Relaxed crystal structures

ScPtIn (P-62m), no spin, relaxed in r2SCAN:
{"group": "P-62m", "cell": {"a": 7.562, "c": 3.527}, "sites": [["Sc", "3f", 0.3994, 0, 0], ["Pt", "1a", 0, 0, 0], ["Pt", "2d", "1/3", "2/3", 0.5], ["In", "3g", 0.7274, 0, 0.5]]}

Sc3PtAu2In3 (P-62m), no spin, relaxed in r2SCAN:
{"group": "P-62m", "cell": {"a": 7.63, "c": 3.574}, "sites": [["Sc", "3f", 0.3911, 0, 0], ["Pt", "1a", 0, 0, 0], ["Au", "2d", "1/3", "2/3", 0.5], ["In", "3g", 0.7295, 0, 0.5]]}

Lu3PtAu2In3 (P-62m), relaxed in r2SCAN:
{"group": "P-62m", "cell": {"a": 7.68, "c": 3.765}, "sites": [["Lu", "3f", 0.3975, 0, 0], ["Pt", "1a", 0, 0, 0], ["Au", "2d", "1/3", "2/3", 0.5], ["In", "3g", 0.7378, 0, 0.5]]}

Lu3CuAu2In3 (P-62m), relaxed in r2SCAN:
{"group": "P-62m", "cell": {"a": 7.619, "c": 3.76}, "sites": [["Lu", "3f", 0.4037, 0, 0], ["Cu", "1a", 0, 0, 0], ["Au", "2d", "1/3", "2/3", 0.5], ["In", "3g", 0.7491, 0, 0.5]]}
